Relaxed structures from a DFT study of these cases:
- an O vacancy with added 2 H near the interface of HfO2/SiO2 on Si0.75Ge0.25(001) strained to Si
- an O vacancy near the interface of HfO2/SiO2 on Si0.75Ge0.25(001) strained to Si

They can include metastable forms and reference structures, such as a clean host or a free molecule. Learned potentials proposed many of the starting structures, and made any amorphous part.

A periodic cell (Ge22H6Hf33O129Si100, charge +2), relaxed in r2SCAN:
290
Lattice="10.8885 0 0 0 10.8885 0 1.0626 -0.3853 38.1647" pbc="T T T"
O 2.833 2.794 0.092
O 8.3 8.163 0.142
Si 4.045 3.885 0.219
Si 9.472 9.291 0.201
Si 1.588 1.772 0.325
Si 1.993 7.078 0.295
Si 4.058 9.415 0.271
Si 7.201 7 0.398
Si 7.501 1.825 0.485
Si 9.137 3.597 0.48
Ge 2.82 0.082 1.538
Si 0.237 8.16 1.501
Si 8.513 0.077 1.636
Si 5.673 2.798 1.606
Si 3.071 5.531 1.64
Ge 5.578 8.204 1.619
Ge 8.298 5.413 1.733
Ge 0.059 2.779 1.759
Si 4.285 1.402 2.932
Ge 1.547 4.239 2.988
Si 9.798 6.816 2.96
Si 1.511 9.55 2.966
Ge 7.007 9.64 2.959
Si 6.907 4.119 3.132
Si 4.33 6.838 3.108
Si 9.759 1.325 3.174
Ge 2.92 2.765 4.348
Ge 8.387 8.187 4.339
Si 5.602 0.069 4.366
Si 8.337 2.744 4.425
Si 0.193 5.535 4.429
Si 2.903 8.231 4.365
Si 0.251 -0.014 4.466
Si 5.646 5.506 4.511
Si 6.964 1.397 5.744
Si 1.555 6.885 5.747
Si 1.578 1.401 5.801
Si 4.246 4.137 5.771
Si 9.723 4.13 5.776
Si 7.031 6.865 5.827
Si 9.726 9.55 5.76
Si 4.273 9.582 5.765
Ge 8.342 0.031 7.123
Ge 5.598 2.75 7.129
Ge 2.896 5.514 7.147
Si 2.955 0.077 7.165
Si 11.086 2.768 7.155
Si 8.403 5.507 7.174
Si 5.64 8.231 7.167
Ge 11.053 8.182 7.155
Si 9.719 1.399 8.509
Si 1.535 4.144 8.54
Ge 6.979 4.15 8.53
Si 4.292 6.853 8.54
Ge 1.547 9.6 8.531
Si 4.283 1.413 8.58
Si 9.717 6.843 8.598
Si 6.993 9.577 8.56
Si 11.017 0.04 9.9
Si 5.677 0.076 9.933
Ge 8.333 2.715 9.933
Si 2.937 2.834 9.896
Si 5.611 5.502 9.933
Si 11.103 5.499 9.944
Si 8.345 8.226 9.94
Ge 2.928 8.205 9.951
Si 1.546 1.426 11.119
Si 9.696 4.139 11.229
Si 6.957 6.867 11.271
Si 4.341 9.603 11.26
Si 6.981 1.384 11.419
Si 4.289 4.16 11.36
Si 1.545 6.85 11.365
Si 9.671 9.595 11.35
Ge 2.934 0.132 12.503
Ge 11.048 2.708 12.508
Ge 8.337 5.492 12.629
Si 2.991 5.587 12.742
Ge 5.64 8.233 12.714
Si 11.053 8.238 12.696
Si 8.303 -0.001 12.826
Si 5.631 2.783 12.778
Ge 1.572 4.074 13.881
Si 1.619 9.64 13.89
Si 9.784 1.365 14.037
Si 4.267 1.353 14.072
Si 9.635 6.904 14.057
Si 6.958 4.213 14.152
Si 4.272 6.968 14.232
Ge 6.976 9.504 14.358
Si 10.988 5.368 15.129
Si 8.62 2.959 15.244
Si 0.527 0.229 15.314
Si 2.637 2.51 15.254
Si 3.21 8.803 15.387
Si 5.024 10.447 15.42
Si 6.069 6.029 15.462
Si 7.977 7.641 15.608
O 1.545 1.423 15.805
O 9.756 4.233 15.878
H 0.782 5.918 16.319
O 8.157 2.199 16.641
O 3.139 3.293 16.602
H 9.419 4.732 16.657
O 11.095 10.293 16.696
H 5.286 0.02 16.82
O 2.381 8.675 16.833
O 5.426 5.64 16.959
O 8.606 7.808 17.147
H 5.908 2.8 17.151
Si 1.163 9.387 17.671
O 6.299 3.359 17.846
Si 2.604 3.388 18.134
O 9.992 5.821 18.114
Si 7.931 2.605 18.181
O 1.067 3.967 18.217
Si 5.31 4.75 18.273
Si 9.658 7.427 18.338
O 11.051 8.245 18.255
O 9.205 3.472 18.622
O 3.818 4.349 18.727
O 2.724 1.938 18.804
O 1.844 10.297 18.823
Si 10.537 4.471 18.878
O 7.391 1.493 19.15
O 6.224 5.28 19.447
Si 2.052 0.764 19.713
O 8.965 7.644 19.795
O 0.57 1.336 20.075
O 6.686 10.026 20.162
O 10.737 4.713 20.417
O 9.146 0.29 20.547
Si 7.534 0.495 20.461
O 2.92 0.523 21.036
Si 6.462 5.067 21.059
Si 10.401 1.027 21.244
O 7.879 4.383 21.34
Si 9.207 7.939 21.389
Hf 5.996 8.753 21.521
O 5.276 4.09 21.591
O 6.429 6.586 21.625
O 10.388 8.908 21.688
O 7.085 1.176 21.828
O 3.256 5.699 21.812
O 4.139 8.157 21.884
O 10.056 2.396 22.099
Hf 9.76 4.426 22.096
O 9.335 6.533 22.234
O 7.882 8.523 22.226
O 2.864 3.084 22.332
O 1.555 7.645 22.291
Si 3.887 4.317 22.368
O 11.024 0.229 22.502
Si 3.029 7.148 22.494
O 5.378 10.241 22.753
Hf 3.166 0.987 22.971
O 11.344 4.802 23.334
Hf 0.702 9.176 23.272
O 2.596 9.896 23.435
Hf 7.615 6.635 23.52
Hf 6.589 0.807 23.737
O 4.917 1.92 23.759
O 1.601 1.758 23.902
O 3.849 4.568 24.014
O 6.499 4.995 23.952
O 8.898 4.83 24.123
O 5.893 7.615 24.132
Hf 10.45 1.478 24.172
O 8.422 1.933 24.174
O 3.385 7.198 24.166
Hf 4.434 9.185 24.335
Hf 1.865 3.777 24.372
O 11.494 7.78 24.814
Hf 10.458 5.997 24.942
O 10.655 10.533 24.901
O 8.765 7.426 24.962
Hf 5.059 5.9 25.127
O 6.226 10.114 25.074
O 3.721 0.292 25.209
Hf 7.51 3.571 25.172
O 11.017 3.038 25.428
O 6.595 1.638 25.719
O 1.407 5.438 25.661
Hf 4.56 2.165 25.909
O 2.734 2.965 26.077
O 5.6 3.983 26.051
Hf 2.178 7.28 26.189
O 3.735 8.736 26.213
O 6.716 6.244 26.45
O 3.789 5.996 26.655
O 8.604 9.739 26.692
O 9.809 5.963 26.796
O 1.458 0.738 27.005
Hf 8.31 7.563 26.969
O 1.292 9.079 27.034
Hf 10.524 10.376 26.972
Hf 6.816 10.601 26.956
O 8.008 3.728 27.053
Hf 3.014 10.438 27.089
O 9.926 1.415 27.181
Hf 0.946 2.676 27.354
O 4.704 0.836 27.509
O 6.511 8.762 27.725
Hf 6.522 4.888 28.041
O 1.974 6.876 28.236
O 9.981 7.923 28.191
O 7.276 1.1 28.36
O 10.394 3.881 28.368
Hf 8.884 2.459 28.543
O 2.255 3.755 28.487
O 4.925 3.616 28.563
Hf 3.393 5.433 28.657
O 8.023 6.154 28.699
Hf 9.956 5.818 28.939
O 5.241 6.341 29.001
O 2.769 9.701 29.038
O 10.63 10.305 29.039
Hf 0.844 8.479 29.154
Hf 5.61 1.855 29.373
O 0.932 1.835 29.495
O 7.31 3.45 29.553
Hf 5.776 8.283 29.563
O 5.424 10.446 29.808
O 3.742 1.481 30.051
O 11.085 6.901 30.276
O 9.288 1.859 30.431
Hf 2.36 2.935 30.375
O 2.932 5.073 30.54
O 7.393 8.169 30.535
Hf 3.628 10.336 30.686
Hf 10.906 0.46 30.757
O 9.54 4.654 30.889
O 4.406 8.438 31.045
O 0.911 9.334 31.054
O 5.851 2.495 31.39
Hf 7.932 3.226 31.559
O 1.952 0.84 31.754
O 1.052 3.67 31.804
Si 10.576 4.487 32.113
Si 7.715 8.376 32.107
O 3.495 3.347 32.24
O 7.072 4.909 32.226
Hf 11.166 7.845 32.319
O 9.88 0.075 32.439
O 2.396 7.187 32.419
O 9.175 7.812 32.372
O 7.465 9.926 32.47
Hf 2.518 5.162 32.626
Si 4.835 2.578 32.673
O 7.799 1.682 32.779
O 11.236 5.79 32.787
O 3.212 9.815 32.85
O 6.494 7.567 32.915
O 4.272 1.087 33.03
Si 8.404 0.224 33.082
Si 2.754 0.455 33.146
O 4.719 5.917 33.099
Hf 4.055 7.928 33.128
O 9.743 3.569 33.202
Si 6.37 5.913 33.246
O 5.443 3.302 34.001
O 11.2 8.71 34.097
O 1.928 0.766 34.461
O 2.431 5.172 34.585
O 8.254 0.048 34.705
O 7.181 5.816 34.658
Si 9.969 3.419 34.867
O 3.411 7.584 34.979
O 11.498 2.87 35.2
O 8.777 2.493 35.409
O 9.635 4.9 35.409
O 9.255 7.457 35.399
O 3.482 2.532 35.478
Si 5.109 2.787 35.53
Si 10.753 8.126 35.526
Si 1.949 1.954 35.576
Si 8.486 6.046 35.61
Si 2.43 6.426 35.605
Si 7.796 1.226 35.711
O 6.184 1.553 35.672
O 11.814 6.962 35.891
O 5.44 3.789 36.779
O 10.81 9.208 36.771
O 1.849 1.273 37.045
O 2.841 5.859 37.078
O 7.875 5.975 37.115
O 8.119 0.768 37.219
H 5.772 9.605 37.231
H 10.705 3.654 37.332
O 4.001 7.934 37.971

A periodic cell (Ge22H6Hf33O129Si100, charge +2), relaxed in r2SCAN:
290
Lattice="10.8885 0 0 0 10.8885 0 1.0626 -0.3853 38.1647" pbc="T T T"
O 2.832 2.784 0.085
O 8.3 8.154 0.138
Si 4.041 3.878 0.223
Si 9.468 9.285 0.208
Si 1.585 1.765 0.325
Si 1.989 7.071 0.3
Si 4.056 9.406 0.275
Si 7.198 6.994 0.402
Si 7.496 1.818 0.489
Si 9.133 3.59 0.483
Ge 2.816 0.074 1.54
Si 0.234 8.153 1.505
Si 8.507 0.069 1.64
Si 5.668 2.79 1.61
Si 3.065 5.522 1.643
Ge 5.575 8.197 1.623
Ge 8.294 5.405 1.735
Ge 0.056 2.771 1.76
Si 4.281 1.392 2.935
Ge 1.544 4.229 2.993
Si 9.795 6.806 2.963
Si 1.509 9.542 2.97
Ge 7.004 9.631 2.964
Si 6.905 4.11 3.136
Si 4.327 6.828 3.111
Si 9.757 1.316 3.176
Ge 8.384 8.177 4.344
Si 5.599 0.059 4.369
Si 8.335 2.735 4.428
Ge 2.917 2.754 4.352
Si 0.189 5.525 4.432
Si 2.9 8.221 4.368
Si 0.248 -0.024 4.469
Si 5.642 5.496 4.514
Si 6.962 1.386 5.747
Si 1.552 6.874 5.75
Si 1.576 1.39 5.805
Si 4.244 4.126 5.774
Si 9.721 4.119 5.781
Si 7.028 6.854 5.831
Si 9.723 9.539 5.764
Si 4.271 9.571 5.769
Ge 8.339 0.019 7.127
Ge 5.597 2.739 7.132
Si 2.953 0.065 7.168
Si 11.083 2.756 7.16
Ge 2.891 5.501 7.151
Si 8.399 5.496 7.178
Si 5.638 8.22 7.171
Ge 11.05 8.169 7.159
Si 9.717 1.386 8.514
Si 1.533 4.131 8.547
Ge 6.978 4.138 8.534
Si 4.289 6.839 8.541
Ge 1.544 9.587 8.534
Si 4.283 1.401 8.582
Si 9.714 6.83 8.602
Si 6.992 9.565 8.565
Si 11.015 0.026 9.904
Si 5.677 0.066 9.937
Ge 8.332 2.703 9.938
Si 2.939 2.82 9.9
Si 5.606 5.486 9.934
Si 11.096 5.483 9.949
Si 8.344 8.213 9.946
Ge 2.924 8.189 9.951
Si 1.545 1.412 11.118
Si 9.694 4.122 11.241
Si 6.953 6.849 11.271
Si 4.335 9.591 11.256
Si 6.981 1.373 11.424
Si 4.291 4.144 11.368
Si 1.541 6.834 11.366
Si 9.671 9.583 11.358
Ge 2.93 0.116 12.503
Ge 11.054 2.69 12.514
Ge 8.324 5.475 12.636
Si 2.981 5.565 12.742
Ge 5.636 8.221 12.707
Si 11.048 8.218 12.7
Si 8.314 0.001 12.831
Si 5.639 2.773 12.791
Ge 1.558 4.073 13.891
Si 1.615 9.621 13.892
Si 4.266 1.338 14.07
Si 9.778 1.374 14.053
Si 9.647 6.867 14.056
Si 6.979 4.175 14.184
Si 4.263 6.953 14.218
Ge 6.97 9.505 14.343
Si 2.628 2.495 15.238
Si 10.906 5.268 15.167
Si 0.522 0.219 15.307
Si 8.73 3.03 15.305
Si 6.061 6.018 15.438
Si 3.215 8.788 15.379
Si 5.02 10.433 15.418
Si 7.961 7.626 15.555
O 1.551 1.4 15.812
O 9.752 4.236 15.907
H 0.741 5.895 16.305
O 3.131 3.287 16.586
O 8.228 2.172 16.656
O 11.095 10.276 16.7
H 5.283 -0.008 16.821
H 6.224 3.166 16.835
O 2.393 8.665 16.841
O 5.414 5.666 16.955
O 8.595 7.769 17.131
H 9.595 5.443 17.235
Si 1.177 9.38 17.661
O 6.406 3.441 17.754
Si 2.649 3.351 18.123
O 9.931 5.776 18.108
Si 7.949 2.593 18.172
O 11.058 8.216 18.247
O 1.104 3.939 18.254
Si 5.34 4.753 18.254
Si 9.626 7.51 18.338
O 9.248 3.4 18.695
O 3.866 4.299 18.722
O 2.739 1.902 18.794
O 1.824 10.273 18.847
Si 10.573 4.352 18.918
O 7.332 1.546 19.172
O 6.229 5.28 19.451
Si 2.051 0.749 19.716
O 8.961 7.638 19.797
O 0.577 1.351 20.076
O 6.681 10.047 20.165
O 10.729 4.804 20.405
O 9.134 0.331 20.511
Si 7.516 0.525 20.457
O 2.911 0.52 21.048
Si 6.459 5.087 21.062
Si 10.388 1.05 21.232
O 7.88 4.415 21.354
Si 9.207 7.963 21.398
Hf 5.986 8.777 21.526
O 5.279 4.111 21.603
O 6.429 6.611 21.62
O 10.397 8.929 21.655
O 7.089 1.185 21.842
O 3.251 5.715 21.812
O 4.131 8.174 21.875
O 10.057 2.431 22.074
Hf 9.758 4.452 22.104
O 9.339 6.561 22.241
O 7.883 8.55 22.222
O 2.868 3.098 22.333
O 1.549 7.662 22.291
Si 3.885 4.335 22.371
O 10.982 0.245 22.5
Si 3.024 7.165 22.491
O 5.363 10.264 22.758
Hf 3.17 1.002 22.976
O 11.346 4.821 23.33
Hf 0.696 9.195 23.267
O 2.583 9.912 23.439
Hf 7.61 6.655 23.52
Hf 6.586 0.822 23.747
O 4.919 1.94 23.767
O 1.592 1.77 23.89
O 3.844 4.588 24.015
O 6.499 5.016 23.953
O 8.9 4.845 24.114
O 5.889 7.636 24.126
Hf 10.445 1.491 24.174
O 8.421 1.953 24.17
O 3.382 7.219 24.163
Hf 4.426 9.204 24.341
Hf 1.863 3.789 24.372
O 11.489 7.798 24.809
Hf 10.456 6.015 24.942
O 10.654 10.548 24.901
O 8.76 7.44 24.962
Hf 5.056 5.918 25.128
O 6.222 10.128 25.079
O 3.717 0.307 25.207
Hf 7.508 3.587 25.172
O 11.016 3.053 25.425
O 6.598 1.654 25.723
O 1.405 5.454 25.658
Hf 4.56 2.18 25.917
O 5.597 3.999 26.046
O 2.732 2.976 26.071
Hf 2.175 7.295 26.189
O 3.733 8.75 26.217
O 6.713 6.258 26.449
O 3.785 6.012 26.652
O 8.6 9.752 26.693
O 9.808 5.977 26.794
O 1.456 0.751 27.002
Hf 8.306 7.577 26.973
O 1.288 9.091 27.034
Hf 10.52 10.389 26.974
Hf 6.811 10.611 26.963
O 8.007 3.743 27.05
Hf 3.01 10.45 27.095
O 9.923 1.43 27.178
Hf 0.943 2.688 27.355
O 4.705 0.84 27.508
O 6.51 8.771 27.727
Hf 6.519 4.899 28.04
O 1.973 6.889 28.236
O 9.976 7.934 28.193
O 7.276 1.111 28.362
O 10.392 3.894 28.366
Hf 8.882 2.472 28.545
O 2.255 3.765 28.483
O 4.925 3.62 28.552
Hf 3.388 5.445 28.657
O 8.02 6.166 28.697
Hf 9.953 5.829 28.942
O 5.238 6.348 28.999
O 2.763 9.715 29.041
O 10.627 10.318 29.038
Hf 0.839 8.49 29.157
Hf 5.61 1.866 29.376
O 0.929 1.847 29.491
O 7.308 3.463 29.552
Hf 5.773 8.29 29.566
O 5.425 10.454 29.806
O 3.74 1.491 30.046
O 11.084 6.908 30.274
O 9.287 1.871 30.43
Hf 2.358 2.944 30.374
O 2.931 5.08 30.537
O 7.389 8.171 30.537
Hf 3.63 10.346 30.688
Hf 10.904 0.471 30.759
O 9.538 4.665 30.888
O 4.403 8.447 31.044
O 0.901 9.343 31.055
O 5.847 2.507 31.389
Hf 7.93 3.237 31.563
O 1.949 0.848 31.75
O 1.048 3.679 31.801
Si 10.573 4.495 32.113
Si 7.711 8.382 32.109
O 3.491 3.355 32.238
O 7.067 4.919 32.225
Hf 11.163 7.854 32.325
O 9.876 0.085 32.437
O 2.393 7.195 32.418
O 9.172 7.817 32.371
O 7.463 9.933 32.465
Hf 2.515 5.169 32.628
Si 4.831 2.586 32.673
O 7.793 1.687 32.773
O 11.233 5.798 32.787
O 3.206 9.822 32.846
O 6.49 7.575 32.917
O 4.269 1.091 33.019
Si 8.399 0.231 33.081
Si 2.749 0.463 33.144
O 4.714 5.925 33.097
Hf 4.05 7.934 33.134
O 9.737 3.575 33.198
Si 6.365 5.92 33.249
O 5.439 3.307 34.002
O 11.193 8.718 34.1
O 1.923 0.772 34.456
O 2.429 5.177 34.584
O 8.249 0.053 34.702
O 7.176 5.821 34.659
Si 9.964 3.422 34.867
O 3.405 7.587 34.979
O 11.494 2.874 35.194
O 8.771 2.496 35.403
O 9.63 4.904 35.405
O 9.249 7.461 35.397
O 3.478 2.535 35.472
Si 5.105 2.789 35.532
Si 10.746 8.13 35.531
Si 1.945 1.957 35.577
Si 8.482 6.049 35.613
Si 2.425 6.428 35.608
Si 7.791 1.228 35.712
O 6.179 1.554 35.666
O 11.808 6.963 35.884
O 5.436 3.788 36.781
O 10.807 9.207 36.776
O 1.845 1.273 37.042
O 2.833 5.857 37.078
O 7.87 5.973 37.116
O 8.116 0.769 37.217
H 5.77 9.595 37.234
H 10.695 3.643 37.331
O 4 7.924 37.971

A periodic cell (Ge22H6Hf33O129Si100, charge +2), relaxed in r2SCAN:
290
Lattice="10.8885 0 0 0 10.8885 0 1.0626 -0.3853 38.1647" pbc="T T T"
O 2.833 2.773 0.128
Si 4.04 3.87 0.199
O 8.305 8.143 0.173
Si 9.47 9.277 0.173
Si 1.579 1.758 0.306
Si 1.991 7.053 0.258
Si 4.065 9.399 0.251
Si 7.201 6.979 0.376
Si 7.496 1.806 0.451
Si 9.14 3.58 0.454
Ge 2.818 0.058 1.543
Si 0.242 8.143 1.489
Si 8.505 0.061 1.627
Si 5.675 2.78 1.599
Si 3.057 5.511 1.635
Ge 5.579 8.187 1.625
Ge 8.298 5.383 1.734
Ge 10.935 2.762 1.769
Si 4.286 1.382 2.912
Si 9.802 6.794 2.931
Ge 7.008 9.621 2.944
Ge 1.545 4.217 2.973
Si 1.504 9.526 2.959
Si 6.902 4.094 3.127
Si 4.319 6.814 3.095
Si 9.747 1.299 3.169
Ge 8.392 8.163 4.346
Si 5.598 0.045 4.375
Ge 2.92 2.739 4.361
Si 8.327 2.718 4.433
Si 0.177 5.504 4.437
Si 2.894 8.205 4.37
Si 0.242 -0.041 4.467
Si 5.632 5.478 4.508
Si 6.957 1.367 5.747
Si 1.547 6.851 5.741
Si 1.569 1.372 5.792
Si 4.244 4.11 5.775
Si 9.714 4.097 5.775
Si 7.024 6.834 5.807
Si 9.723 9.523 5.764
Si 4.266 9.553 5.758
Si 2.945 0.046 7.166
Ge 8.332 0 7.152
Ge 5.591 2.716 7.158
Si 11.08 2.735 7.162
Ge 2.881 5.476 7.172
Si 8.385 5.475 7.172
Ge 11.046 8.147 7.177
Si 5.642 8.199 7.162
Si 9.715 1.374 8.519
Ge 6.98 4.12 8.534
Si 4.302 6.82 8.527
Ge 1.544 9.574 8.529
Si 4.267 1.368 8.589
Si 1.517 4.101 8.554
Si 9.694 6.801 8.595
Si 6.981 9.533 8.567
Si 11.007 0 9.925
Si 2.921 2.787 9.918
Ge 2.941 8.18 9.947
Si 5.662 0.027 9.951
Ge 8.338 2.7 9.97
Si 11.063 5.448 9.956
Si 5.604 5.462 9.954
Si 8.335 8.183 9.956
Si 1.523 1.389 11.141
Si 9.671 4.122 11.299
Si 1.54 6.814 11.3
Si 6.954 6.822 11.284
Si 4.336 9.554 11.29
Si 6.982 1.338 11.403
Si 4.284 4.106 11.365
Si 9.666 9.542 11.362
Ge 2.91 0.09 12.549
Ge 11.024 2.649 12.58
Si 2.933 5.535 12.692
Ge 8.282 5.47 12.733
Si 11.079 8.167 12.677
Si 8.295 -0.04 12.824
Si 5.643 2.725 12.777
Ge 5.627 8.157 12.756
Ge 1.525 4.095 13.882
Si 1.59 9.584 13.911
Si 4.267 1.323 14.079
Si 9.739 1.304 14.083
Si 9.712 6.846 14.064
Si 6.944 4.091 14.194
Si 4.171 6.893 14.186
Ge 6.949 9.474 14.339
Si 2.639 2.544 15.232
Si 10.887 5.223 15.26
Si 0.529 0.198 15.365
Si 8.688 2.952 15.357
Si 3.209 8.758 15.389
H 9.673 9.525 15.409
Si 5.014 10.412 15.428
Si 5.784 5.759 15.456
H 6.887 6.748 15.641
Si 8.748 8.377 15.568
O 1.55 1.428 15.684
O 9.789 4.101 15.785
H 0.778 5.838 16.351
O 3.079 3.326 16.571
O 8.184 2.158 16.68
H 5.289 -0.049 16.827
O 11.278 10.372 16.826
O 5.144 5.489 16.927
O 2.445 8.636 16.852
O 8.782 7.938 17.152
Si 1.282 9.37 17.759
O 6.512 3.583 17.982
Si 2.614 3.35 18.135
Si 7.866 2.711 18.185
O 1.091 3.951 18.235
O 10.061 5.874 18.17
Si 5.342 4.655 18.302
O 11.156 8.257 18.338
Si 9.752 7.449 18.389
O 9.253 3.438 18.646
O 2.695 1.845 18.693
O 3.86 4.177 18.791
Si 10.528 4.458 18.84
O 2 10.201 18.934
O 7.404 1.523 19.146
O 5.972 5.558 19.475
Si 2.104 0.742 19.717
O 8.983 7.695 19.807
O 0.606 1.275 20.062
O 6.687 10.062 20.14
Si 7.543 0.54 20.42
O 10.752 4.708 20.4
O 9.151 0.278 20.54
O 2.988 0.592 21.045
Si 6.408 5.176 20.996
Si 10.404 1.029 21.21
O 7.852 4.51 21.234
Si 9.204 7.976 21.402
Hf 6.014 8.8 21.489
O 5.301 4.141 21.608
O 6.409 6.654 21.681
O 10.39 8.938 21.707
O 7.113 1.187 21.823
O 3.273 5.744 21.82
Hf 9.727 4.45 22.016
O 4.164 8.218 22.03
O 10.041 2.408 22.057
O 7.876 8.572 22.23
O 2.865 3.131 22.337
O 9.334 6.57 22.253
O 1.566 7.685 22.296
Si 3.903 4.354 22.363
O 11.033 0.261 22.491
Si 3.029 7.173 22.524
O 5.398 10.276 22.742
Hf 3.171 1.028 22.973
O 11.306 4.808 23.31
Hf 0.704 9.216 23.27
O 2.59 9.944 23.441
Hf 7.593 6.636 23.512
Hf 6.593 0.838 23.712
O 4.923 1.957 23.755
O 1.593 1.798 23.889
O 3.849 4.593 24.017
O 6.482 5.003 23.98
Hf 10.441 1.522 24.118
O 8.871 4.852 24.113
O 8.417 1.976 24.17
O 3.357 7.199 24.2
O 5.889 7.613 24.202
Hf 1.855 3.814 24.336
Hf 4.443 9.185 24.289
O 11.475 7.812 24.808
Hf 10.441 6.02 24.9
O 10.642 10.583 24.889
O 8.747 7.446 24.957
Hf 5.047 5.916 25.144
O 6.225 10.135 25.057
O 3.722 0.329 25.208
Hf 7.512 3.597 25.175
O 11.005 3.062 25.414
O 1.389 5.466 25.633
O 6.593 1.658 25.719
Hf 4.554 2.193 25.89
O 2.723 2.995 26.059
O 5.596 4.003 26.09
Hf 2.162 7.306 26.164
O 3.72 8.762 26.187
O 6.708 6.257 26.481
O 3.767 6.015 26.668
O 8.606 9.754 26.685
O 9.795 5.976 26.773
Hf 6.823 -0.264 26.922
Hf 8.302 7.573 26.948
Hf 10.524 10.407 26.94
O 1.456 0.762 27.006
O 1.281 9.104 27.023
O 8.001 3.741 27.07
Hf 3.02 10.463 27.057
O 9.925 1.439 27.186
Hf 0.937 2.701 27.307
O 4.692 0.872 27.513
O 6.501 8.792 27.717
Hf 6.51 4.899 28.048
O 1.941 6.885 28.227
O 9.975 7.925 28.183
O 7.268 1.11 28.358
O 10.391 3.892 28.366
Hf 8.876 2.476 28.531
O 2.24 3.771 28.477
O 4.903 3.642 28.604
Hf 3.376 5.454 28.642
O 8.024 6.151 28.71
Hf 9.955 5.835 28.903
O 5.222 6.365 29.008
O 2.769 9.7 29.015
O 10.62 10.316 29.029
Hf 0.835 8.495 29.126
Hf 5.595 1.859 29.353
O 0.921 1.846 29.509
Hf 5.766 8.303 29.541
O 7.293 3.446 29.561
O 5.402 10.453 29.812
O 3.729 1.484 30.063
Hf 2.355 2.946 30.35
O 11.065 6.922 30.279
O 9.271 1.861 30.436
O 2.902 5.098 30.536
O 7.382 8.184 30.524
Hf 10.894 0.471 30.734
Hf 3.6 10.337 30.666
O 9.527 4.645 30.898
O 4.398 8.443 31.048
O 0.926 9.345 31.04
O 5.851 2.476 31.398
Hf 7.923 3.219 31.539
O 1.944 0.839 31.764
O 1.052 3.672 31.807
Si 10.572 4.486 32.106
Si 7.703 8.389 32.091
O 3.496 3.363 32.227
O 7.07 4.905 32.229
Hf 11.154 7.847 32.27
O 9.878 0.068 32.435
O 2.382 7.196 32.419
O 9.162 7.831 32.378
O 7.448 9.937 32.466
Hf 2.505 5.168 32.593
Si 4.826 2.582 32.66
O 7.807 1.695 32.808
O 11.224 5.795 32.782
O 6.491 7.573 32.909
O 3.218 9.822 32.863
Si 8.403 0.226 33.066
Si 2.748 0.457 33.143
O 4.256 1.111 33.075
O 4.714 5.922 33.094
Hf 4.051 7.934 33.095
O 9.756 3.566 33.215
Si 6.362 5.92 33.228
O 5.433 3.311 33.998
O 11.206 8.696 34.084
O 1.921 0.762 34.467
O 2.419 5.161 34.573
O 8.258 0.037 34.7
O 7.172 5.821 34.654
Si 9.969 3.416 34.86
O 3.413 7.584 34.979
O 11.494 2.872 35.228
O 8.79 2.486 35.438
O 9.628 4.89 35.428
O 9.256 7.45 35.416
O 3.479 2.528 35.513
Si 5.104 2.782 35.507
Si 10.76 8.112 35.498
Si 1.944 1.952 35.565
Si 8.481 6.039 35.587
Si 2.431 6.422 35.57
Si 7.796 1.22 35.684
O 6.184 1.556 35.676
O 11.821 6.963 35.913
O 5.432 3.778 36.778
O 10.799 9.198 36.759
O 1.838 1.268 37.047
O 2.845 5.838 37.055
O 7.865 5.967 37.106
O 8.101 0.745 37.206
H 5.777 9.591 37.215
H 10.738 3.668 37.332
O 4.015 7.909 37.979
